Relaxed structures from a DFT study of interstitial Na at the single Shockley stacking fault (3,1) on (0001) in SiC (P63mc); 4H polytype

They can include metastable forms, forms that only their symmetry keeps from distorting, and reference structures, such as a clean host or a free molecule. Many lattices were held, and may come from another functional. Learned potentials proposed many of the starting structures, and made any amorphous part.

A periodic cell with the fault and a point defect at one site (144 C, 1 Na and 144 Si atoms, charge +1), relaxed in r2SCAN:
289
Lattice="9.2277 -5.3276 0 0 10.6552 0 -1.538 -0.8879 30.2142" pbc="T T T"
C 4.614 -2.664 1.887
C 7.69 -2.664 1.887
C 0.001 0 1.887
C 3.076 0 1.888
C 6.151 0 1.887
C 1.538 2.664 1.888
C 4.614 2.664 1.888
C 7.69 2.664 1.887
C 0 5.327 1.887
C 3.076 5.327 1.887
C 6.152 5.327 1.887
C 1.538 7.991 1.887
Si 7.69 -4.44 2.503
Si 3.076 -1.776 2.504
Si 6.151 -1.776 2.503
Si 1.538 0.888 2.505
Si 4.613 0.888 2.505
Si 7.689 0.888 2.503
Si 0 3.551 2.504
Si 3.076 3.551 2.505
Si 6.151 3.552 2.504
Si 1.538 6.215 2.503
Si 4.613 6.215 2.503
Si 0 8.88 2.503
C 7.689 -4.44 4.392
C 3.075 -1.776 4.394
C 6.15 -1.776 4.392
C 1.537 0.887 4.396
C 4.612 0.888 4.396
C 7.688 0.887 4.392
C -0.001 3.551 4.394
C 3.075 3.55 4.396
C 6.15 3.551 4.394
C 1.537 6.214 4.392
C 4.612 6.214 4.392
C -0.001 8.879 4.392
Si 6.15 -3.553 5.012
Si 1.537 -0.889 5.017
Si 4.612 -0.889 5.017
Si 7.688 -0.889 5.014
Si -0.001 1.775 5.017
Si 3.074 1.775 5.021
Si 6.15 1.775 5.017
Si 1.536 4.439 5.017
Si 4.612 4.439 5.017
Si 7.689 4.439 5.014
Si -0.001 7.103 5.012
Si 3.075 7.102 5.014
C 6.15 -3.552 6.906
C 1.536 -0.889 6.915
C 4.612 -0.89 6.915
C 7.687 -0.888 6.91
C -0.002 1.775 6.915
C 3.074 1.775 6.923
C 6.151 1.775 6.915
C 1.536 4.439 6.915
C 4.613 4.439 6.915
C 7.689 4.439 6.91
C -0.001 7.103 6.906
C 3.074 7.102 6.91
Si 7.685 -4.44 7.522
Si 3.074 -1.78 7.527
Si 6.152 -1.78 7.522
Si 1.534 0.886 7.531
Si 4.615 0.886 7.532
Si 7.692 0.888 7.522
Si -0.004 3.553 7.527
Si 3.074 3.554 7.531
Si 6.153 3.553 7.527
Si 1.534 6.217 7.522
Si 4.615 6.218 7.522
Si -0.003 8.875 7.522
C 7.68 -4.439 9.414
C 3.075 -1.781 9.419
C 6.155 -1.784 9.414
C 1.53 0.884 9.432
C 4.62 0.883 9.432
C 7.698 0.888 9.414
C -0.005 3.554 9.419
C 3.075 3.56 9.432
C 6.155 3.554 9.419
C 1.532 6.223 9.414
C 4.618 6.223 9.414
C -0.005 8.871 9.414
Si 4.616 -2.66 10.047
Si 7.691 -2.668 10.047
Si -0.025 -0.014 10.015
Si 3.075 -0.012 10.041
Si 6.175 -0.014 10.015
Si 1.527 2.67 10.041
Si 4.623 2.669 10.041
Si 7.687 2.659 10.047
Si 0.004 5.328 10.047
Si 6.146 5.328 10.047
Si 3.075 5.355 10.015
Si 1.534 7.996 10.047
C -0.099 -0.057 11.913
C 6.25 -0.056 11.914
C 3.076 -0.022 11.935
C 1.518 2.676 11.935
C 4.634 2.676 11.935
C 3.076 5.441 11.913
C 7.699 -2.681 11.95
C 4.625 -2.647 11.95
C 7.681 2.647 11.95
C 0.02 5.329 11.95
C 6.132 5.329 11.95
C 1.527 8.008 11.951
Si 1.361 0.786 12.499
Si 4.791 0.787 12.501
Si 3.077 3.756 12.501
Si 7.651 -4.443 12.585
Si 3.076 -1.782 12.583
Si 6.175 -1.807 12.585
Si 7.729 0.885 12.585
Si -0.005 3.555 12.583
Si 6.157 3.556 12.583
Si 1.522 6.251 12.585
Si 4.63 6.251 12.585
Si -0.023 8.848 12.585
Na 3.075 1.776 13.231
C 7.684 -4.442 14.472
C 3.077 -1.773 14.474
C 6.159 -1.779 14.472
C 1.511 0.873 14.497
C 4.642 0.873 14.497
C 7.698 0.886 14.472
C 0.002 3.552 14.475
C 3.077 3.584 14.497
C 6.151 3.552 14.475
C 1.538 6.224 14.472
C 4.615 6.224 14.472
C -0.006 8.876 14.472
Si 6.153 -3.551 15.11
Si 1.532 -0.899 15.116
Si 4.621 -0.899 15.116
Si 7.694 -0.889 15.109
Si -0.013 1.777 15.116
Si 6.167 1.777 15.116
Si 7.688 4.439 15.109
Si 1.532 4.453 15.116
Si 4.622 4.453 15.116
Si 0.001 7.105 15.11
Si 3.077 7.108 15.109
Si 3.077 1.777 15.334
C 6.153 -3.551 16.994
C 1.54 -0.89 17.002
C 4.614 -0.89 17.002
C 7.689 -0.886 16.994
C -0.001 1.78 17.002
C 6.155 1.78 17.002
C 1.536 4.442 17.002
C 4.618 4.441 17.002
C 7.693 4.442 16.994
C 0.001 7.105 16.994
C 3.077 7.103 16.994
C 3.077 1.777 17.118
Si 4.615 -2.667 17.635
Si 7.687 -2.66 17.635
Si 0 0.001 17.637
Si 6.154 0.001 17.637
Si 7.695 2.667 17.635
Si -0.003 5.331 17.635
Si 3.077 5.33 17.637
Si 6.157 5.331 17.635
Si 1.539 7.988 17.636
Si 3.077 -0.029 17.67
Si 1.513 2.68 17.67
Si 4.641 2.68 17.67
C 4.615 -2.665 19.522
C 7.689 -2.662 19.522
C 0.002 0.002 19.524
C 3.077 -0.006 19.542
C 6.152 0.002 19.524
C 1.532 2.669 19.542
C 4.622 2.669 19.542
C 7.693 2.666 19.522
C -0.001 5.33 19.522
C 3.077 5.328 19.524
C 6.155 5.33 19.522
C 1.539 7.991 19.522
Si 6.153 -3.551 20.157
Si 1.535 -0.891 20.164
Si 4.619 -0.891 20.164
Si 7.69 -0.886 20.158
Si -0.005 1.776 20.164
Si 3.077 1.777 20.165
Si 6.159 1.776 20.164
Si 1.537 4.446 20.164
Si 4.617 4.446 20.164
Si 7.691 4.441 20.158
Si 0.001 7.105 20.157
Si 3.077 7.104 20.158
C 6.152 -3.551 22.044
C 1.536 -0.888 22.048
C 4.616 -0.888 22.048
C 7.691 -0.888 22.044
C -0.002 1.775 22.048
C 3.076 1.776 22.048
C 6.154 1.775 22.048
C 1.538 4.442 22.048
C 4.614 4.442 22.048
C 7.69 4.44 22.044
C 0 7.104 22.044
C 3.076 7.105 22.044
Si 4.615 -2.664 22.673
Si 7.689 -2.663 22.673
Si -0.001 0 22.674
Si 3.076 -0.001 22.673
Si 6.153 0 22.674
Si 1.537 2.665 22.673
Si 4.615 2.665 22.673
Si 7.691 2.665 22.673
Si 0 5.329 22.673
Si 3.076 5.33 22.674
Si 6.153 5.329 22.673
Si 1.538 7.991 22.673
C 4.614 -2.664 24.554
C 7.689 -2.663 24.554
C -0.001 0 24.554
C 3.076 0 24.554
C 6.152 0 24.554
C 1.538 2.664 24.554
C 4.614 2.664 24.554
C 7.69 2.664 24.554
C 0 5.328 24.554
C 3.076 5.328 24.554
C 6.152 5.328 24.554
C 1.538 7.991 24.554
Si 7.69 -4.439 25.185
Si 3.076 -1.776 25.184
Si 6.152 -1.776 25.185
Si 1.538 0.888 25.184
Si 4.614 0.888 25.184
Si 7.69 0.888 25.185
Si 0 3.552 25.184
Si 3.076 3.552 25.184
Si 6.152 3.552 25.185
Si 1.538 6.216 25.185
Si 4.614 6.216 25.185
Si 0 8.879 25.185
C 7.69 -4.44 27.074
C 3.076 -1.776 27.074
C 6.152 -1.776 27.074
C 1.538 0.888 27.074
C 4.614 0.888 27.074
C 7.69 0.888 27.074
C 0 3.552 27.074
C 3.076 3.552 27.074
C 6.152 3.552 27.074
C 1.538 6.216 27.075
C 4.614 6.215 27.075
C 0 8.879 27.074
Si 4.614 -2.664 27.696
Si 7.69 -2.664 27.696
Si 0 0 27.696
Si 3.076 0 27.695
Si 6.152 0 27.696
Si 1.538 2.664 27.695
Si 4.614 2.664 27.696
Si 7.69 2.664 27.696
Si 0 5.328 27.696
Si 3.076 5.328 27.696
Si 6.152 5.328 27.696
Si 1.538 7.991 27.696
C 4.614 -2.664 29.581
C 7.69 -2.664 29.581
C 0 0 29.581
C 3.076 0 29.581
C 6.152 0 29.581
C 1.538 2.664 29.581
C 4.614 2.664 29.581
C 7.69 2.664 29.581
C 0 5.328 29.582
C 3.076 5.328 29.581
C 6.152 5.328 29.582
C 1.538 7.992 29.581
Si 3.076 -3.552 30.208
Si 6.152 -3.552 30.208
Si -1.537 -0.888 30.208
Si 1.538 -0.888 30.208
Si 4.614 -0.888 30.208
Si 0 1.776 30.208
Si 3.076 1.776 30.208
Si 6.152 1.776 30.208
Si -1.538 4.44 30.208
Si 1.538 4.439 30.208
Si 4.614 4.44 30.208
Si 0 7.104 30.208
